Relaxed structures from a DFT study of these cases:
- rock-salt MgO with 3 Be for Mg in 16 formula units; one quasi-random cell, stress-free
- wurtzite MgO with 3 Be for Mg in 16 formula units; one quasi-random cell, stress-free
- wurtzite BeO; stress-free

They can include metastable forms, forms that only their symmetry keeps from distorting, and reference structures, such as a clean host or a free molecule. Many lattices were held, and may come from another functional. Learned potentials proposed many of the starting structures, and made any amorphous part.

A crystal, started in the rock salt structure (3 Be, 13 Mg and 16 O atoms), loosely relaxed in PBEsol with the lattice free:
32
Lattice="4.1523 4.1638 4.1482 4.2119 4.1486 -4.1925 -4.1816 4.1778 -4.1331" pbc="T T T"
Mg 0.019 6.289 -6.254
O 0.073 8.317 -6.274
O 0.071 6.255 -4.25
Mg 2.176 6.224 -4.21
O 2.254 8.3 -4.202
Mg 0.115 8.392 -4.188
Be 3.769 8.66 -3.892
O 4.155 8.349 -2.281
O 0.023 4.155 -2.184
O 2.13 6.227 -2.178
Mg 4.232 6.23 -2.167
O -2.061 6.266 -2.181
Mg -0.018 2.112 -2.101
Mg -2.026 4.23 -2.121
Mg 0.021 6.192 -2.094
Mg 2.061 8.248 -2.07
O 0.027 8.301 -2.099
Mg 2.087 4.249 -2.045
O -0.005 2.005 -0.076
Mg 2.056 2.134 -0.064
O 4.45 6.274 -0.06
O 6.303 8.173 -0.064
Mg 4.094 8.323 -0.069
O 2.09 8.403 -0.07
O 2.221 4.285 -0.016
O 0.159 6.038 0.018
Mg 0.052 8.294 -0.016
Be 1.733 5.771 0.304
Be 5.943 6.622 0.293
O 2.063 6.175 1.889
O 6.275 6.303 1.881
Mg 2.128 4.059 2.055

A crystal, started in the rock salt structure (3 Be, 13 Mg and 16 O atoms), loosely relaxed in PBEsol with the lattice free:
32
Lattice="4.2328 4.2034 4.2152 4.2099 4.1365 -4.1256 -4.2028 4.1066 -4.1484" pbc="T T T"
O -2.121 6.146 -6.15
Mg -0.094 6.211 -6.197
Mg 2.1 8.254 -6.178
O 2.119 10.294 -5.997
Be 2.477 9.886 -4.411
O 2.088 4.201 -4.165
O 4.215 6.141 -4.101
O -0.052 6.209 -4.141
Mg 2.153 6.265 -4.131
O 1.987 8.394 -4.139
O 4.041 10.15 -4.082
O -0.022 4.13 -2.128
Mg 2.04 4.15 -2.064
Mg 0.084 6.167 -2.05
O 2.092 6.252 -2.107
Mg 2.092 8.297 -2.062
O 4.26 8.33 -2.146
Mg 0.066 2.093 -2.038
O 4.16 4.136 -2.046
Mg 4.135 6.224 -2.034
Mg 6.364 8.292 -1.944
Mg 2.039 2.071 0.032
Mg 4.114 4.222 0.044
O 1.96 4.144 0.096
O 3.956 6.273 0.057
O 2.093 8.166 0.083
Mg 4.309 8.317 0.058
Mg 8.365 8.288 0.087
Be 0.432 4.499 0.376
Be 2.451 6.593 0.389
O 2.101 6.288 1.993
O 4.193 4.157 2.129

A crystal, started in the rock salt structure (3 Be, 13 Mg and 16 O atoms), relaxed in PBEsol with the lattice free:
32
Lattice="4.1857 4.1638 4.1998 4.1737 4.1397 -4.1636 -4.2137 4.1676 -4.1756" pbc="T T T"
O 0.03 8.271 -6.25
O -2.063 6.216 -6.172
Mg 0.031 6.239 -6.213
O 2.118 6.194 -6.17
Mg 2.157 6.2 -4.151
Mg 0.097 8.358 -4.155
O -2.081 4.209 -4.148
O 4.183 6.116 -4.109
O 0.055 6.227 -4.132
O 2.235 8.275 -4.093
Be 3.748 8.646 -3.797
O 0.028 4.136 -2.15
O 4.151 8.313 -2.202
Mg 0.04 2.094 -2.063
Mg 2.099 4.021 -2.111
Mg -2.024 4.09 -2.088
Mg -0.028 6.175 -2.079
Mg 4.16 6.188 -2.094
O 0.021 8.278 -2.066
Mg 2.054 8.336 -1.98
O 2.081 6.142 -1.898
O 6.294 6.265 -1.942
Be 5.965 6.577 -0.351
Be 1.734 5.717 -0.33
Mg 2.066 2.114 0.026
O 2.235 4.249 -0.008
O 0.18 6.008 0.02
O 4.461 6.245 -0.034
O 6.317 8.135 -0.019
Mg 0.067 8.253 0.032
Mg 4.109 8.287 0.033
Mg 2.146 4.24 2.02

A crystal, started in the rock salt structure (3 Be, 13 Mg and 16 O atoms), relaxed in r2SCAN+rVV10 with the lattice free:
32
Lattice="4.1633 4.1447 4.1844 4.1511 4.1197 -4.1472 -4.1919 4.1483 -4.1594" pbc="T T T"
Mg 0.035 6.212 -6.181
O 0.031 8.231 -6.224
O -2.05 6.184 -6.143
O 2.109 6.165 -6.139
O -2.07 4.189 -4.129
O 4.162 6.079 -4.093
O 0.053 6.199 -4.114
Mg 2.148 6.168 -4.132
O 2.221 8.231 -4.073
Mg 0.099 8.319 -4.137
Be 3.711 8.624 -3.764
O 4.128 8.277 -2.186
Mg 0.042 2.084 -2.052
Mg 2.092 3.998 -2.106
Mg -2.011 4.069 -2.079
O 0.03 4.116 -2.148
Mg -0.029 6.147 -2.075
Mg 4.137 6.157 -2.09
O 0.021 8.239 -2.057
Mg 2.04 8.293 -1.964
O 2.069 6.111 -1.897
O 6.259 6.237 -1.94
Be 5.922 6.56 -0.364
Be 1.717 5.677 -0.341
Mg 2.056 2.103 0.027
O 2.225 4.227 -0.009
O 0.178 5.984 0.021
O 4.437 6.217 -0.037
O 6.282 8.099 -0.02
Mg 0.067 8.212 0.034
Mg 4.086 8.251 0.034
Mg 2.138 4.223 2.009

A crystal, started in the rock salt structure (3 Be, 13 Mg and 16 O atoms), relaxed in LDA with the lattice free:
32
Lattice="4.1379 4.1125 4.1394 4.1269 4.0904 -4.1063 -4.164 4.1164 -4.1174" pbc="T T T"
O 0.029 8.173 -6.164
O -2.039 6.141 -6.102
O 2.092 6.118 -6.098
Mg 0.029 6.16 -6.138
O -2.056 4.152 -4.093
Mg 2.13 6.12 -4.093
O 4.137 6.052 -4.058
O 0.051 6.15 -4.078
Mg 0.094 8.252 -4.099
O 2.208 8.177 -4.044
Be 3.725 8.52 -3.769
O 4.11 8.207 -2.173
Mg -2.003 4.044 -2.057
Mg 2.075 3.983 -2.075
O 0.027 4.087 -2.108
Mg 4.117 6.116 -2.063
Mg 0.038 2.066 -2.039
Mg -0.025 6.102 -2.046
O 0.02 8.176 -2.038
Mg 2.036 8.231 -1.963
O 2.061 6.075 -1.877
O 6.222 6.184 -1.914
Be 1.73 5.674 -0.306
Be 5.908 6.481 -0.323
Mg 2.046 2.089 0.024
O 2.204 4.197 -0.008
O 0.176 5.943 0.019
O 4.404 6.167 -0.028
O 6.241 8.042 -0.016
Mg 0.064 8.15 0.029
Mg 4.068 8.186 0.028
Mg 2.118 4.178 1.996

A crystal, started in the wurtzite structure (3 Be, 13 Mg and 16 O atoms), relaxed in PBEsol with the lattice free:
32
Lattice="6.7511 -0.054 0.039 -0.0227 5.7895 4.2584 0.0705 -5.7997 4.2728" pbc="T T T"
O 0.029 1.957 1.741
Mg 3.357 -1.997 2.135
O 5.279 -1.109 2.136
O 1.523 -1.037 2.104
Mg 1.576 0.979 2.137
O 3.374 1.852 2.096
Mg 5.185 0.947 2.164
Be 0.035 -1.889 2.42
O 0.026 3.61 4.03
O 1.788 -4.919 4.072
Mg 0.102 -3.855 4.072
O 0.068 -1.876 4.119
O 5.146 -4.925 4.165
O 3.379 -1.911 4.211
O 1.446 1.154 4.151
Mg 3.479 -3.914 4.3
Mg 5.139 -0.952 4.257
Mg 1.683 -0.81 4.266
O 5.194 1.051 4.272
Mg 3.318 1.868 4.264
O 3.361 3.837 4.283
Mg 1.594 4.704 4.321
Mg 5.16 4.68 4.282
Be 0.15 2.097 4.623
Mg 0.088 -1.968 6.314
O 5.153 -1.016 6.335
O 1.787 -0.777 6.334
Mg 5.136 0.966 6.347
O 6.749 2.197 6.327
Mg 3.435 -1.937 6.399
O 3.257 1.742 6.37
Be 2.056 0.751 6.75

A crystal, started in the wurtzite structure (3 Be, 13 Mg and 16 O atoms), loosely relaxed in r2SCAN+rVV10 with the lattice free:
32
Lattice="6.7397 -0.0351 0.0421 -0.0045 5.7698 4.2303 0.0565 -5.7769 4.2406" pbc="T T T"
O 0.014 1.945 1.742
Mg 3.351 -1.979 2.118
O 5.266 -1.102 2.117
O 1.523 -1.022 2.09
Mg 1.575 0.987 2.109
O 3.361 1.86 2.074
Mg 5.165 0.951 2.165
Be 0.031 -1.875 2.408
Mg 0.081 -3.843 4.048
O 0.064 3.611 4.008
O 1.773 -4.884 4.055
O 5.126 -4.892 4.127
O 0.07 -1.866 4.098
O 1.456 1.161 4.121
O 3.366 -1.899 4.183
Mg 5.116 -0.953 4.229
Mg 1.681 -0.799 4.233
O 5.109 1.012 4.233
Mg 3.311 1.871 4.228
Mg 5.168 4.676 4.245
Mg 3.463 -3.888 4.266
O 3.37 3.834 4.253
Mg 1.618 4.709 4.287
Be 0.254 2.141 4.623
Mg 0.092 -1.961 6.265
Mg 3.429 -1.92 6.35
O 5.145 -1.009 6.301
O 1.787 -0.76 6.294
Mg 5.132 0.973 6.281
O 3.253 1.752 6.333
O 6.753 2.206 6.287
Be 2.068 0.757 6.715

A crystal, started in the wurtzite structure (3 Be, 13 Mg and 16 O atoms), loosely relaxed in LDA with the lattice free:
32
Lattice="6.6813 -0.0501 0.0346 -0.022 5.733 4.1989 0.0645 -5.7413 4.2105" pbc="T T T"
O 0.029 1.939 1.73
Mg 3.322 -1.973 2.098
O 5.222 -1.101 2.103
O 1.507 -1.031 2.072
Mg 5.129 0.936 2.12
Mg 1.566 0.965 2.093
O 3.342 1.836 2.068
Be 0.039 -1.876 2.381
O 1.763 -4.864 4.023
Mg 0.096 -3.816 4.02
O 0.021 3.573 3.98
O 5.087 -4.872 4.112
O 0.065 -1.858 4.066
O 1.435 1.139 4.092
Mg 3.436 -3.869 4.233
O 3.342 -1.885 4.154
Mg 5.085 -0.935 4.193
Mg 1.664 -0.802 4.202
O 5.157 1.052 4.21
Mg 3.286 1.852 4.197
O 3.325 3.802 4.216
Mg 5.106 4.636 4.213
Mg 1.576 4.66 4.248
Be 0.131 2.06 4.543
Mg 0.083 -1.944 6.22
O 5.093 -0.997 6.246
O 1.757 -0.763 6.249
O 6.693 2.164 6.241
Mg 3.391 -1.912 6.305
Mg 5.081 0.963 6.26
O 3.221 1.733 6.28
Be 2.004 0.766 6.643
